Relaxed surfaces of ScMoNb2C3H (P4/mmm)

Miller indices refer to the conventional cell with roughly a = 4.4 Å, c = 4.5 Å. A slab's termination, or an adsorbate's site, needn't be the most stable one. Unless it was free, the lattice is the bulk crystal's, which may come from another functional.

A (001) slab (9 C, 3 H, 3 Mo, 6 Nb and 3 Sc atoms), relaxed in PBEsol with the first 8 atoms held:
24
Lattice="4.39 0 0 0 4.39 0 0 0 25.9591" pbc="T T F"
Sc 0 0 11.874
C 2.195 0 11.874
C 0 2.195 11.874
Mo 2.195 2.195 11.874
C 0 0 14.085
Nb 2.195 0 14.085
Nb 0 2.195 14.085
H 2.195 2.195 14.085
Sc 0 0 7.369
C 2.195 0 7.453
C 0 2.195 7.453
Mo 2.195 2.195 7.653
C 0 0 9.63
Nb 2.195 0 9.668
Nb 0 2.195 9.668
H 2.195 2.195 9.666
Sc 0 0 16.269
C 2.195 0 16.321
C 0 2.195 16.321
Mo 2.195 2.195 16.316
Nb 2.195 0 18.383
Nb 0 2.195 18.383
H 2.195 2.195 18.446
C 0 0 18.743

A (100) slab (9 C, 3 H, 3 Mo, 6 Nb and 3 Sc atoms), relaxed in PBEsol with the first 8 atoms held:
24
Lattice="4.39 0 0 0 4.4236 0 0 0 25.8749" pbc="T T F"
Sc 0 0 11.84
C 2.195 0 11.84
C 0 2.212 11.84
Nb 2.195 2.212 11.84
C 0 0 14.035
Mo 2.195 0 14.035
Nb 0 2.212 14.035
H 2.195 2.212 14.035
Sc 0 0 7.373
C 0 2.212 7.4
C 2.195 0 7.48
Nb 2.195 2.212 7.653
C 0 0 9.611
Mo 2.195 0 9.649
Nb 0 2.212 9.651
H 2.195 2.212 9.69
Sc 0 0 16.198
C 2.195 0 16.248
Nb 2.195 2.212 16.232
C 0 2.212 16.262
Mo 2.195 0 18.232
Nb 0 2.212 18.31
H 2.195 2.212 18.334
C 0 0 18.583
